Relaxed structures: Fm-3m ScSe(100) on Fm-3m Co2MnSi(211)

5 cells of ScSe(100) on 2 of Co2MnSi(211), with [011] along [01-1]; the film is strained by +2.2% and +0.1% in the plane and −0.1% along its normal. The learned potential PET-MAD placed the film on the substrate, for up to three pairs of terminations. DFT then relaxed up to 6 Å on each side of the interface, with the rest of the substrate held and the rest of the film rigid, and the same atoms of each slab alone.

The interface (44 Co, 22 Mn, 25 Sc, 25 Se and 22 Si atoms), relaxed in r2SCAN+rVV10:
138
Lattice="3.9407 0 0 0 19.3055 0 0 0 38.4" pbc="T T F"
Co 0 0.804 6.858
Mn 0 3.218 6.858
Co 0 5.631 6.858
Si 0 8.044 6.858
Co 0 10.457 6.858
Mn 0 12.87 6.858
Co 0 15.284 6.858
Si 0 17.697 6.858
Mn 1.97 0 7.996
Co 1.97 2.413 7.996
Si 1.97 4.826 7.996
Co 1.97 7.239 7.996
Mn 1.97 9.653 7.996
Co 1.97 12.066 7.996
Si 1.97 14.479 7.996
Co 1.97 16.892 7.996
Si 0 1.609 9.133
Co 0 4.022 9.133
Mn 0 6.435 9.133
Co 0 8.848 9.133
Si 0 11.261 9.133
Co 0 13.675 9.133
Mn 0 16.088 9.133
Co 0 18.501 9.133
Co 1.97 0.804 10.271
Mn 1.97 3.218 10.271
Co 1.97 5.631 10.271
Si 1.97 8.044 10.271
Co 1.97 10.457 10.271
Mn 1.97 12.87 10.271
Co 1.97 15.284 10.271
Si 1.97 17.697 10.271
Mn 0 0 11.409
Co 0 2.413 11.409
Si 0 4.826 11.409
Co 0 7.239 11.409
Mn 0 9.653 11.409
Co 0 12.066 11.409
Si 0 14.479 11.409
Co 0 16.892 11.409
Si 1.97 1.609 12.546
Co 1.97 4.022 12.546
Mn 1.97 6.435 12.546
Co 1.97 8.848 12.546
Si 1.97 11.261 12.546
Co 1.97 13.675 12.546
Mn 1.97 16.088 12.546
Co 1.97 18.501 12.546
Co 0 0.799 13.691
Mn 0 3.197 13.658
Co 0 5.626 13.679
Si 0 8.044 13.683
Co 0 10.454 13.689
Mn 0 12.858 13.664
Co 0 15.281 13.68
Si 0 17.697 13.681
Mn 1.97 0.013 14.832
Co 1.97 2.42 14.842
Si 1.97 4.835 14.809
Co 1.97 7.258 14.821
Mn 1.97 9.662 14.842
Co 1.97 12.08 14.823
Si 1.97 14.484 14.813
Co 1.97 16.887 14.835
Co 0 3.992 15.871
Mn 0 6.459 15.941
Co 0 13.669 15.902
Mn 0 16.077 15.946
Co 0 18.494 15.949
Si 0 1.614 15.995
Co 0 8.842 15.976
Si 0 11.251 15.952
Co 1.97 5.668 17.093
Co 1.97 10.47 17.126
Mn 1.97 12.892 17.131
Si 1.97 17.706 17.113
Co 1.97 0.822 17.155
Mn 1.97 3.235 17.197
Si 1.97 8.038 17.157
Co 1.97 15.307 17.198
Si 0 4.828 17.909
Si 0 14.413 18.062
Co 0 16.806 18.142
Mn 0 9.607 18.203
Co 0 12.056 18.166
Mn 0 19.256 18.186
Co 0 7.183 18.279
Co 0 2.439 18.363
Sc 1.97 4.703 19.788
Sc 1.969 12.567 19.848
Sc 1.968 16.156 19.759
Sc 1.97 1.134 19.894
Sc 1.969 8.457 19.974
Se 3.938 18.115 20.409
Se 3.94 10.598 20.484
Se 0 2.875 20.736
Se 3.94 6.585 20.652
Se 3.939 14.384 20.825
Se 1.969 0.795 23.197
Se 1.969 8.581 23.19
Se 1.969 4.696 23.286
Sc 3.94 6.666 23.319
Sc 3.939 10.492 23.298
Se 1.969 12.412 23.259
Se 1.969 16.286 23.263
Sc 3.939 18.189 23.29
Sc 3.939 2.712 23.361
Sc 3.94 14.353 23.406
Sc 1.969 0.838 26.01
Se 3.939 2.768 26.01
Sc 1.969 4.699 26.01
Se 3.939 6.63 26.01
Sc 1.969 8.56 26.01
Se 3.939 10.491 26.01
Sc 1.969 12.421 26.01
Se 3.939 14.352 26.01
Sc 1.969 16.282 26.01
Se 3.939 18.213 26.01
Se 1.967 0.83 28.655
Se 1.967 4.691 28.655
Se 1.967 8.552 28.655
Se 1.967 12.413 28.655
Se 1.967 16.274 28.655
Sc 3.94 2.76 28.782
Sc 3.94 6.621 28.782
Sc 3.94 10.482 28.782
Sc 3.94 14.343 28.782
Sc 3.94 18.204 28.782
Sc 1.968 0.829 31.217
Sc 1.968 4.69 31.217
Sc 1.968 8.551 31.217
Sc 1.968 12.412 31.217
Sc 1.968 16.273 31.217
Se 3.939 2.76 31.555
Se 3.939 6.621 31.555
Se 3.939 10.482 31.555
Se 3.939 14.343 31.555
Se 3.939 18.204 31.555

The strained slab of Fm-3m ScSe(100) alone (25 Sc and 25 Se atoms), relaxed in r2SCAN+rVV10:
50
Lattice="3.9407 0 0 0 19.3055 0 0 0 25.6" pbc="T T F"
Se 3.937 2.878 7.159
Se 3.937 6.739 7.159
Se 3.937 10.601 7.159
Se 3.937 14.462 7.159
Se 3.937 18.323 7.159
Sc 1.966 0.948 7.591
Sc 1.966 4.808 7.591
Sc 1.966 8.671 7.591
Sc 1.966 12.531 7.591
Sc 1.966 16.392 7.591
Sc 3.937 2.879 9.945
Sc 3.937 6.741 9.945
Sc 3.937 10.6 9.945
Sc 3.937 14.463 9.945
Sc 3.937 18.323 9.945
Se 1.967 0.948 10.16
Se 1.967 4.81 10.16
Se 1.967 8.671 10.161
Se 1.967 12.532 10.16
Se 1.967 16.393 10.161
Sc 1.968 0.953 12.807
Se 3.938 2.883 12.807
Sc 1.968 4.814 12.807
Se 3.938 6.744 12.807
Sc 1.968 8.675 12.807
Se 3.938 10.605 12.807
Sc 1.968 12.536 12.807
Se 3.938 14.466 12.807
Sc 1.968 16.397 12.807
Se 3.938 18.327 12.807
Se 1.966 0.944 15.452
Se 1.966 4.805 15.452
Se 1.966 8.666 15.452
Se 1.966 12.527 15.452
Se 1.966 16.389 15.452
Sc 3.939 2.874 15.579
Sc 3.939 6.736 15.579
Sc 3.939 10.597 15.579
Sc 3.939 14.458 15.579
Sc 3.939 18.319 15.579
Sc 1.967 0.944 18.014
Sc 1.967 4.805 18.014
Sc 1.967 8.666 18.014
Sc 1.967 12.527 18.014
Sc 1.967 16.388 18.014
Se 3.937 2.874 18.352
Se 3.937 6.735 18.352
Se 3.937 10.596 18.352
Se 3.937 14.457 18.352
Se 3.937 18.318 18.352
